Relaxed structures from a DFT study of these cases:
- Si on Ga's site with added H near the interface of amorphous HfO2 on amorphous InGaZnO4
- Si on Ga's site near the interface of amorphous HfO2 on amorphous InGaZnO4

They can include metastable forms and reference structures, such as a clean host or a free molecule. Learned potentials proposed many of the starting structures, and made any amorphous part.

A periodic cell (Ga19Hf40In20O160SiZn20, net moment 1 μB), relaxed in r2SCAN:
260
Lattice="11 0 0 0 11 0 0 0 26.3517" pbc="T T T"
O 7.884 1.045 0.046
O 6.057 8.398 0.104
In 1.727 9.312 0.237
O 4.38 5.709 0.432
O 5.174 0.093 0.453
Ga 0.876 4.34 0.717
O 3.441 8.263 0.663
In 9.543 2.168 0.892
O 10.377 5.596 0.875
Zn 5.23 2.031 1.006
O 0.216 7.96 1.117
O 7.63 9.785 1.524
Zn 6.978 7.515 1.614
O 7.184 5.441 1.695
In 4.834 9.574 1.812
O 0.742 10.3 1.838
In 1.879 1.047 1.907
In 9.697 9.57 1.859
Zn 7.276 0.617 2.044
O 0.743 2.845 1.978
O 1.842 5.367 1.991
O 3.654 2.158 2.199
Ga 9.002 5.524 2.228
In 3.645 6.595 2.215
O 6.636 2.444 2.341
O 8.793 7.47 2.304
Ga 0.659 6.777 2.478
O 9.267 0.853 2.626
O 9.228 3.674 2.64
O 5.353 7.762 2.796
O 3.192 10.446 2.831
Zn 2.954 3.775 2.92
Zn 6.198 4.227 2.918
O 1.991 7.837 3.129
O 5.839 10.882 3.349
O 4.506 4.889 3.465
O 10.457 5.943 3.641
Ga 1.599 9.622 3.578
Zn 4.213 0.932 3.721
Zn 8.143 2.474 3.845
In 0.102 3.855 3.792
O 10.344 9.304 3.927
O 1.219 0.633 4.087
In 9.123 7.62 4.525
In 10.191 0.395 4.589
O 1.988 4.003 4.602
O 7.648 6.025 4.551
In 5.769 7.221 4.779
Ga 6.85 10.411 4.782
O 6.764 3.316 5.016
O 3.643 6.798 4.96
O 7.296 8.688 4.97
O 8.168 0.72 5.194
O 10.181 2.66 5.203
O 3.712 1.742 5.394
O 2.042 9.441 5.44
In 3.653 4.79 5.578
Ga 7.252 4.846 5.907
Zn 5.421 2.2 6.018
In 1.995 0.647 6.096
Ga 2.966 8.006 6.114
O 5.945 0.144 6.225
O 5.623 5.627 6.356
O 9.918 7.542 6.489
O 10.957 10.775 6.508
O 4.746 8.476 6.658
Zn 0.376 8.836 6.787
Ga 10.603 3.094 6.947
Ga 7.723 0.997 7.054
O 8.307 4.933 7.425
Ga 4.862 10.174 7.352
O 0.058 4.8 7.455
O 1.83 7.483 7.455
O 0.97 1.961 7.616
O 3.26 4.51 7.628
Ga 9.743 6.128 7.606
O 6.442 2.258 7.681
Zn 5.521 6.999 7.747
O 3.125 10.712 7.714
O 9.159 2.209 7.78
O 8.466 10.613 8.021
Zn 1.728 5.646 8.094
In 10.377 0.438 8.454
O 7.14 7.337 8.742
In 7.729 3.471 8.925
O 0.58 9.571 8.877
O 5.765 10.448 8.883
Zn 1.985 2.348 9.159
Zn 5.441 1.348 9.345
Ga 4.17 4.555 9.297
O 4.441 6.545 9.291
In 7.502 9.273 9.255
Ga 2.373 10.04 9.275
O 10.219 6.695 9.364
O 3.915 2.65 9.584
O 6.025 4.537 9.986
Ga 10.847 8.363 10.084
O 2.406 5.388 10.16
O 3.663 9.05 10.224
O 2.068 0.5 10.291
O 7.009 1.982 10.329
O 9.996 0.995 10.429
In 6.292 6.625 10.563
Ga 3.128 7.143 10.585
O 9.198 9.063 10.63
O 8.861 4.003 10.664
Ga 9.568 5.71 10.807
O 1.301 2.778 10.953
O 1.396 7.928 11.061
O 6.216 8.923 11.073
O 4.885 0.39 11.173
Si 4.805 9.772 11.244
In 8.195 0.626 11.345
Zn 0.557 0.604 11.532
In 3.35 1.806 11.538
O 8.139 6.519 11.635
Zn 6.806 3.4 11.711
Ga 1.695 4.411 11.666
O 10.957 5.194 11.905
O 4.539 6.761 11.936
O 3.505 3.877 12.152
In 9.858 3.191 12.426
O 0.216 9.916 12.538
In 8.659 8.492 12.637
O 4.291 9.441 12.769
O 7.941 2.149 12.894
Ga 4.461 5.196 12.89
Ga 1.054 8.315 12.961
O 7.96 10.494 13.044
O 6.201 4.548 13.149
O 10.835 1.555 13.206
O 2.722 1 13.341
O 2.008 6.678 13.435
O 10.406 7.47 13.389
Zn 5.534 8.178 13.502
O 1.209 3.924 13.585
Zn 7.775 5.798 13.714
O 7.257 7.641 13.87
O 9.39 4.58 13.983
Zn 10.367 10.74 13.997
Hf 0.214 5.696 14.134
Zn 3.28 10.306 14.194
Hf 1.486 2.132 14.456
Hf 7.456 0.951 14.63
O 4.256 5.504 14.719
O 1.874 8.865 14.698
O 5.69 2.251 15.065
Hf 2.98 7.112 15.26
O 4.692 8.221 15.281
Hf 5.672 4.226 15.404
O 9.029 10.887 15.379
O 0.729 0.312 15.516
O 8.477 2.351 15.723
O 7.343 5.201 15.67
O 6.12 10.822 15.726
O 2.928 2.628 15.839
O 1.64 5.64 15.823
O 0.156 2.79 15.92
O 10.192 6.01 15.91
O 3.402 10.71 16.085
Hf 9.178 4.267 16.198
Hf 4.554 1.265 16.527
Hf 10.051 1.172 16.583
Hf 1.304 9.721 16.732
Hf 5.823 9.038 16.764
O 7.502 8.056 16.924
O 2.39 7.849 17.114
O 10.8 8.251 17.123
O 5.386 4.262 17.333
Hf 0.592 6.4 17.448
Hf 1.778 3.349 17.47
O 10.879 4.324 17.645
O 10.5 10.598 17.812
O 5.07 7.391 17.88
O 5.867 1.461 18.039
O 8.297 4.612 17.959
Hf 6.741 6.104 18.148
Hf 9.035 8.75 18.134
O 9.341 1.974 18.299
O 3.48 2.272 18.262
O 2.253 10.25 18.352
O 2.108 5.143 18.544
O 5.116 9.904 18.524
O 1.035 1.957 18.621
O 7.971 10.404 18.556
Hf 3.547 8.488 19.014
Hf 5.223 3.207 19.159
O 8.115 7.18 19.192
Hf 9.827 3.774 19.306
O 10.584 6.121 19.311
Hf 9.673 0.411 19.643
Hf 2.565 0.835 19.679
O 5.836 5.289 19.692
O 1.664 7.765 19.676
Hf 6.317 0.24 19.753
O 9.981 8.94 19.962
O 6.85 2.498 20.166
O 4.566 1.264 20.367
Hf 1.386 5.762 20.374
O 8.63 4.772 20.533
O 0.521 0.163 20.601
O 4.267 7.584 20.648
O 3.006 9.918 20.607
O 0.43 4.024 20.706
O 9.695 2.196 20.763
O 4.164 3.822 20.787
O 8.113 0.163 20.922
Hf 9.258 6.679 20.913
Hf 0.792 9.118 21.037
O 2.272 1.992 21.37
O 5.989 9.913 21.439
Hf 4.674 5.712 21.593
Hf 7.54 3.532 21.744
O 0.163 7.015 21.741
Hf 0.384 2.232 21.874
O 7.909 7.819 21.853
O 2.55 5.926 21.982
Hf 4.126 2.325 22.321
O 6.516 5.194 22.279
Hf 4.185 9.218 22.255
Hf 7.904 9.769 22.394
O 2.083 8.68 22.593
O 10.082 9.544 22.557
O 4.031 0.216 22.832
O 6.158 2.413 22.87
O 8.96 5.631 22.853
O 5.091 7.374 23.083
O 4.153 4.282 23.209
O 8.708 2.89 23.268
O 0.613 0.807 23.441
O 0.406 3.394 23.511
Hf 1.532 6.957 23.455
Hf 7.251 6.714 23.559
O 8.518 0.103 24.002
O 7.255 8.75 24.11
O 3.26 2.111 24.287
Hf 9.687 4.419 24.355
Hf 10.401 10.412 24.369
O 3.965 9.257 24.501
O 6.122 0.297 24.557
Hf 7.301 1.99 24.586
O 0.095 6.016 24.595
O 2.955 6.332 24.695
Hf 4.121 0.234 24.867
O 5.896 5.829 24.884
O 0.615 8.62 24.878
Hf 1.2 2.057 24.998
Hf 4.003 4.343 25.178
O 8.492 6.336 25.252
Hf 4.585 7.411 25.32
O 8.235 3.602 25.622
O 5.567 3.054 25.722
Hf 7.271 10.015 25.783
O 10.788 0.804 25.904
O 10.747 3.341 25.916
Hf 10.155 7.27 25.866
O 9.301 9.244 25.895
O 2.261 3.683 26.005
O 2.375 0.381 26.102
Zn 6.851 4.828 26.255

A periodic cell (Ga19Hf40In20O160SiZn20, charge +1), relaxed in r2SCAN:
260
Lattice="11 0 0 0 11 0 0 0 26.3517" pbc="T T T"
O 7.841 1.048 0.044
O 6.02 8.38 0.109
In 1.694 9.317 0.264
O 4.359 5.702 0.417
O 5.17 0.055 0.462
Ga 0.792 4.344 0.733
O 3.418 8.274 0.678
In 9.453 2.154 0.94
O 10.283 5.571 0.859
Zn 5.213 2.002 0.988
O 0.184 7.945 1.144
O 7.584 9.789 1.545
Zn 6.961 7.475 1.583
O 7.139 5.406 1.722
In 1.857 1.04 1.94
O 1.812 5.397 1.947
In 4.87 9.555 1.853
In 9.667 9.555 1.907
O 0.732 10.282 1.879
O 0.746 2.854 2.007
Zn 7.23 0.565 2.157
O 3.645 2.153 2.201
In 3.64 6.607 2.191
O 6.632 2.392 2.271
Ga 8.956 5.501 2.265
O 8.756 7.455 2.314
Ga 0.66 6.791 2.511
O 9.232 0.844 2.704
O 9.206 3.648 2.678
Zn 2.914 3.791 2.844
O 5.369 7.734 2.791
O 3.224 10.455 2.809
Zn 6.182 4.137 2.95
O 2.008 7.821 3.171
O 4.481 4.913 3.428
O 5.862 10.837 3.538
O 10.452 5.928 3.631
Ga 1.695 9.617 3.623
Zn 4.247 0.944 3.709
In 0.085 3.844 3.822
Zn 8.18 2.374 3.89
O 10.313 9.279 3.958
O 1.241 0.563 4.125
O 1.997 4.038 4.546
O 7.709 5.942 4.567
In 9.142 7.587 4.558
In 10.199 0.343 4.67
In 5.878 7.123 4.742
O 6.701 3.25 4.856
O 3.793 6.916 5.032
Ga 6.868 10.376 4.996
O 7.304 8.63 5.055
O 10.256 2.579 5.217
O 8.188 0.667 5.352
O 3.78 1.69 5.41
In 3.658 4.863 5.48
O 2.246 9.445 5.47
Ga 7.262 4.669 5.87
In 2.082 0.603 6.118
Zn 5.439 2.155 6.098
O 5.668 5.511 6.325
Ga 3.187 8.071 6.278
O 10.019 7.487 6.466
O 0.072 10.657 6.517
O 6.06 0.035 6.567
Zn 0.498 8.736 6.746
Ga 10.658 3.048 6.971
O 4.9 8.404 7.06
Ga 7.74 0.954 7.317
O 8.437 4.604 7.254
O 3.124 4.552 7.439
O 10.971 4.791 7.408
O 1.931 7.502 7.482
O 1.075 1.904 7.645
O 6.542 2.42 7.588
Ga 9.526 6.12 7.592
Ga 4.94 10.134 7.67
O 9.314 2.037 7.783
Zn 5.857 6.778 7.816
O 3.2 10.715 7.77
Zn 1.572 5.664 7.934
O 8.549 10.398 8.027
O 7.777 6.913 8.25
In 10.482 0.323 8.417
O 0.756 9.539 8.931
In 7.972 3.385 8.981
Ga 3.979 4.503 9.07
In 8.079 8.729 9.054
Zn 2.113 2.105 9.229
O 4.785 6.161 9.322
O 10.445 6.658 9.294
Ga 2.504 9.998 9.332
O 5.479 10.543 9.424
O 3.97 2.726 9.495
O 7.497 1.411 9.654
Zn 5.586 1.618 9.701
O 3.8 8.747 9.903
O 2.4 5.365 9.979
Ga 0.14 8.241 10.087
O 6.52 4.231 10.256
O 10.335 0.831 10.394
O 9.453 3.845 10.446
O 6.447 8.334 10.366
O 2.47 0.402 10.467
Ga 3.246 7.01 10.464
O 9.49 8.937 10.598
Si 5.206 9.393 10.589
Ga 9.817 5.617 10.704
O 1.546 2.664 11.044
In 6.346 6.178 10.975
O 1.611 7.867 11.141
In 8.465 0.591 11.193
Zn 0.823 0.528 11.574
Ga 1.758 4.394 11.562
O 8.392 6.395 11.559
O 5.478 1.653 11.705
In 3.502 1.917 11.818
O 0.17 5.284 11.926
O 4.5 6.828 11.862
Zn 6.498 3.232 11.981
O 5.038 9.819 12.099
O 3.468 4.144 12.291
In 9.934 3.21 12.433
In 8.907 8.363 12.553
O 0.456 9.887 12.608
O 8.061 2.135 12.699
O 8.28 10.428 12.853
O 6.211 4.78 13.145
Ga 1.268 8.303 13.064
O 10.861 1.501 13.154
Ga 3.908 5.687 13.153
O 10.617 7.463 13.444
O 2.763 0.903 13.532
O 1.149 3.85 13.646
O 2.254 6.687 13.575
O 7.308 7.685 13.613
Zn 5.97 9.025 13.593
Zn 7.844 5.855 13.725
Zn 10.314 10.7 13.868
O 9.418 4.604 13.955
Hf 0.344 5.669 14.176
Hf 7.474 0.952 14.41
Hf 1.39 2.049 14.505
Zn 3.345 10.293 14.473
O 5.726 2.199 14.899
O 4.326 5.654 14.947
O 4.485 8.605 14.86
O 1.853 8.898 14.938
O 6.409 10.419 15.088
Hf 5.763 4.248 15.166
O 9.05 10.945 15.279
O 0.703 0.338 15.637
O 8.364 2.369 15.655
Hf 3.117 7.256 15.68
O 7.334 5.294 15.757
O 2.754 2.684 15.886
O 10.983 2.813 15.882
O 1.64 5.716 15.895
O 10.163 5.991 15.853
Hf 9.225 4.209 16.137
O 4.021 10.853 16.245
Hf 9.935 1.194 16.57
Hf 4.527 1.725 16.571
Hf 5.536 9.32 16.657
Hf 0.948 9.671 16.838
O 5.213 3.822 17.018
O 7.177 8.122 17.035
O 10.459 8.226 17.133
O 4.434 7.672 17.273
O 1.988 7.881 17.314
Hf 1.73 3.45 17.523
Hf 0.412 6.422 17.454
O 10.832 4.348 17.634
O 10.331 10.617 17.83
O 8.354 4.63 17.919
Hf 6.984 6.104 17.897
O 5.788 1.413 18.056
Hf 8.804 8.836 18.178
O 2.154 10.343 18.243
O 9.256 2.013 18.297
O 3.395 2.408 18.347
O 2.02 5.233 18.594
O 5.083 9.809 18.65
O 7.827 10.533 18.567
O 0.944 2.057 18.654
Hf 3.338 8.584 19.012
Hf 5.225 3.299 19.132
O 5.775 5.306 19.173
O 8.105 7.168 19.166
Hf 9.812 3.768 19.328
O 10.502 6.134 19.344
Hf 9.536 0.452 19.683
Hf 2.475 0.907 19.671
Hf 6.182 0.226 19.798
O 1.494 7.882 19.804
O 9.812 9.101 19.971
O 6.794 2.588 20.184
O 4.487 1.314 20.39
Hf 1.29 5.85 20.404
O 8.543 4.762 20.479
O 4.125 7.546 20.547
O 0.431 0.23 20.605
O 2.925 10.002 20.584
O 9.626 2.227 20.791
O 4.201 3.936 20.772
O 0.357 4.078 20.753
Hf 9.165 6.632 20.943
O 7.988 0.204 20.971
Hf 0.607 9.201 21.122
O 2.208 2.068 21.364
O 5.893 9.898 21.487
Hf 4.499 5.799 21.673
Hf 7.479 3.592 21.782
O 0.014 7.042 21.799
Hf 0.318 2.264 21.905
O 7.863 7.827 21.864
O 2.417 5.972 22.046
O 6.404 5.293 22.136
Hf 4.065 2.382 22.308
Hf 4.061 9.286 22.262
Hf 7.819 9.78 22.422
O 1.976 8.736 22.605
O 10.011 9.564 22.588
O 3.945 0.259 22.841
O 8.811 5.536 22.84
O 6.08 2.489 22.893
O 4.955 7.415 23.072
O 4.038 4.332 23.212
O 8.643 2.875 23.303
O 0.541 0.818 23.462
Hf 1.421 7.018 23.511
O 0.331 3.404 23.554
Hf 7.166 6.724 23.551
O 8.447 0.082 24.031
O 7.153 8.752 24.114
O 3.196 2.148 24.289
Hf 9.601 4.413 24.402
Hf 10.327 10.423 24.423
O 3.887 9.295 24.509
O 6.057 0.322 24.553
Hf 7.23 2.017 24.609
O 10.99 6.03 24.602
O 2.861 6.381 24.734
O 5.812 5.833 24.835
Hf 4.065 0.271 24.878
O 0.548 8.627 24.917
Hf 1.133 2.056 25.025
Hf 3.913 4.348 25.186
O 8.413 6.365 25.228
Hf 4.518 7.441 25.314
O 8.131 3.637 25.641
O 5.48 3.058 25.716
Hf 7.204 10.037 25.801
O 10.742 0.78 25.946
Hf 10.074 7.268 25.909
O 9.232 9.24 25.926
O 10.655 3.307 25.954
O 2.172 3.703 26.008
O 2.337 0.405 26.125
Zn 6.728 4.853 26.275

A periodic cell (Ga19Hf40In20O160SiZn20, charge +1), relaxed in r2SCAN:
260
Lattice="11 0 0 0 11 0 0 0 26.3517" pbc="T T T"
O 7.876 1.062 0.054
O 6.033 8.386 0.111
In 1.7 9.312 0.279
O 4.369 5.705 0.423
O 5.185 0.068 0.483
Ga 0.783 4.339 0.733
O 3.428 8.273 0.683
O 10.283 5.568 0.865
Zn 5.212 2.017 1.002
In 9.516 2.116 0.968
O 0.18 7.939 1.155
O 7.596 9.792 1.545
Zn 6.955 7.461 1.581
O 7.14 5.398 1.71
In 1.858 1.037 1.944
In 9.668 9.538 1.919
In 4.875 9.558 1.86
O 0.73 10.276 1.891
O 0.707 2.832 1.996
O 1.806 5.383 1.958
Zn 7.232 0.572 2.14
O 3.635 2.16 2.209
In 3.634 6.61 2.19
O 6.614 2.389 2.308
Ga 8.954 5.494 2.264
O 8.746 7.447 2.327
Ga 0.655 6.783 2.521
O 9.229 0.835 2.722
O 9.195 3.645 2.688
O 5.367 7.733 2.792
O 3.221 10.456 2.814
Zn 2.921 3.798 2.856
Zn 6.179 4.151 2.955
O 2.004 7.819 3.17
O 4.479 4.924 3.44
O 5.86 10.836 3.533
O 10.445 5.925 3.642
Ga 1.687 9.619 3.622
Zn 4.248 0.944 3.713
In 0.077 3.838 3.821
Zn 8.156 2.377 3.896
O 10.302 9.274 3.975
O 1.222 0.575 4.123
O 1.988 4.037 4.551
O 7.683 5.949 4.573
In 9.124 7.583 4.565
In 10.181 0.346 4.679
In 5.857 7.138 4.75
O 6.684 3.262 4.874
O 3.772 6.923 5.034
Ga 6.864 10.386 4.995
O 7.29 8.637 5.067
O 10.247 2.591 5.228
O 8.171 0.683 5.361
O 3.764 1.696 5.408
In 3.64 4.875 5.489
O 2.228 9.462 5.462
Ga 7.239 4.685 5.88
In 2.054 0.623 6.111
Zn 5.425 2.166 6.089
O 5.646 5.528 6.341
Ga 3.153 8.082 6.268
O 9.974 7.495 6.49
O 0.053 10.672 6.528
O 6.038 0.047 6.558
Zn 0.452 8.752 6.758
Ga 10.633 3.07 6.978
O 4.87 8.414 7.053
Ga 7.707 0.956 7.342
O 8.412 4.617 7.263
O 3.095 4.606 7.453
O 10.94 4.808 7.454
O 1.894 7.534 7.476
O 1.044 1.922 7.646
O 6.496 2.423 7.608
Ga 9.493 6.132 7.625
Ga 4.898 10.152 7.641
O 9.285 2.051 7.779
Zn 5.821 6.798 7.826
O 3.157 10.727 7.758
Zn 1.538 5.704 7.947
O 8.534 10.387 8.007
O 7.739 6.904 8.313
In 10.447 0.344 8.428
O 0.7 9.556 8.944
In 7.964 3.386 8.987
Ga 3.94 4.528 9.086
In 8.058 8.743 9.069
Zn 2.073 2.123 9.23
O 10.412 6.703 9.326
Ga 2.455 10.006 9.313
O 4.767 6.178 9.357
O 5.434 10.575 9.391
O 3.925 2.748 9.482
O 7.487 1.39 9.623
Zn 5.573 1.671 9.643
O 3.765 8.752 9.852
O 2.382 5.41 10.006
Ga 0.091 8.287 10.134
O 6.489 4.212 10.242
O 10.277 0.848 10.411
O 9.432 3.885 10.44
O 6.407 8.367 10.362
O 2.418 0.406 10.457
Ga 3.228 7.046 10.498
Si 5.157 9.425 10.536
O 9.433 8.97 10.643
Ga 9.796 5.651 10.731
In 6.351 6.164 10.932
O 1.52 2.679 11.047
In 8.4 0.596 11.215
O 1.595 7.918 11.15
Zn 0.778 0.537 11.579
O 5.46 1.649 11.644
Ga 1.75 4.402 11.575
O 8.364 6.426 11.589
In 3.485 1.898 11.795
O 0.157 5.282 11.936
O 4.53 6.899 11.911
Zn 6.444 3.239 11.999
O 4.934 9.81 12.056
O 3.485 4.153 12.244
In 9.918 3.204 12.409
In 8.857 8.429 12.618
O 0.373 9.882 12.598
O 8.037 2.182 12.674
O 8.09 10.45 12.873
O 6.173 4.833 13.11
Ga 3.913 5.669 13.14
Ga 1.239 8.318 13.067
O 10.852 1.512 13.152
Zn 5.656 8.537 13.281
O 10.584 7.469 13.436
O 2.734 0.896 13.503
O 2.256 6.687 13.523
O 1.194 3.869 13.663
Zn 7.845 5.835 13.699
O 7.273 7.679 13.674
O 9.427 4.605 13.944
Zn 10.361 10.724 13.941
Hf 0.357 5.687 14.161
Hf 7.432 0.977 14.403
Hf 1.4 2.064 14.521
Zn 3.32 10.313 14.483
O 5.69 2.294 14.697
O 4.33 5.702 14.935
O 4.552 8.684 14.854
O 1.863 8.884 14.896
Hf 5.731 4.263 15.164
O 8.972 10.892 15.252
O 0.65 0.303 15.595
O 8.333 2.361 15.618
O 6.217 10.97 15.635
Hf 3.133 7.295 15.669
O 10.927 2.758 15.835
O 7.333 5.27 15.765
O 10.183 5.985 15.846
O 2.782 2.577 15.906
O 1.671 5.778 15.859
Hf 9.274 4.185 16.109
O 3.747 10.773 16.339
Hf 4.698 1.537 16.444
Hf 9.875 1.157 16.538
Hf 5.551 9.342 16.726
O 5.154 3.66 16.94
Hf 0.996 9.694 16.859
O 7.202 8.165 17.029
O 10.503 8.232 17.131
O 4.43 7.682 17.262
O 2.011 7.899 17.312
Hf 0.451 6.412 17.437
Hf 1.839 3.405 17.565
O 10.928 4.325 17.582
O 10.342 10.621 17.814
O 8.461 4.642 17.893
Hf 7.088 6.105 17.852
O 5.808 1.381 18.073
Hf 8.851 8.856 18.18
O 9.289 2.018 18.269
O 3.418 2.339 18.392
O 2.082 10.318 18.365
O 2.085 5.222 18.587
O 7.863 10.541 18.595
O 0.961 2.093 18.727
O 5.095 9.8 18.68
O 5.841 5.22 18.992
Hf 3.356 8.557 19.03
Hf 5.239 3.24 19.079
O 8.174 7.176 19.154
Hf 9.907 3.764 19.296
O 10.554 6.095 19.331
Hf 9.575 0.46 19.685
Hf 2.509 0.899 19.699
Hf 6.228 0.241 19.833
O 1.515 7.87 19.814
O 9.859 9.132 19.967
O 6.813 2.536 20.173
O 4.519 1.29 20.431
O 8.589 4.733 20.448
Hf 1.348 5.846 20.397
O 4.134 7.437 20.497
O 0.456 0.239 20.648
O 2.977 9.973 20.622
O 9.664 2.237 20.765
O 4.278 3.935 20.761
O 0.403 4.084 20.771
Hf 9.204 6.598 20.936
O 8.037 0.207 20.995
Hf 0.64 9.201 21.128
O 2.244 2.069 21.395
O 5.931 9.887 21.5
Hf 7.516 3.57 21.745
Hf 4.507 5.775 21.718
O 0.04 7.036 21.792
Hf 0.344 2.262 21.904
O 7.909 7.812 21.857
O 6.438 5.286 22.11
O 2.426 5.943 22.071
Hf 4.103 2.378 22.314
Hf 4.091 9.309 22.297
Hf 7.863 9.761 22.421
O 2.005 8.726 22.622
O 10.046 9.549 22.602
O 8.838 5.521 22.823
O 3.982 0.264 22.868
O 6.121 2.488 22.897
O 4.975 7.421 23.07
O 4.059 4.315 23.226
O 8.698 2.847 23.259
O 0.562 0.815 23.474
Hf 7.189 6.716 23.54
Hf 1.435 7.009 23.513
O 0.368 3.398 23.56
O 8.473 0.08 24.038
O 7.177 8.748 24.11
O 3.219 2.146 24.312
Hf 9.625 4.401 24.375
Hf 10.356 10.416 24.43
O 3.915 9.304 24.527
O 6.082 0.327 24.575
Hf 7.287 2.001 24.585
O 0.009 6.02 24.608
O 2.879 6.38 24.738
O 5.826 5.84 24.831
Hf 4.09 0.28 24.909
O 0.565 8.621 24.929
Hf 1.153 2.054 25.029
Hf 3.917 4.344 25.203
O 8.431 6.378 25.208
Hf 4.536 7.44 25.316
O 8.122 3.657 25.567
O 5.484 3.074 25.742
Hf 7.23 10.034 25.803
O 10.651 3.299 25.949
Hf 10.085 7.261 25.906
O 9.249 9.238 25.93
O 10.775 0.768 25.96
O 2.175 3.703 26.024
O 2.356 0.397 26.145
Zn 6.723 4.828 26.266
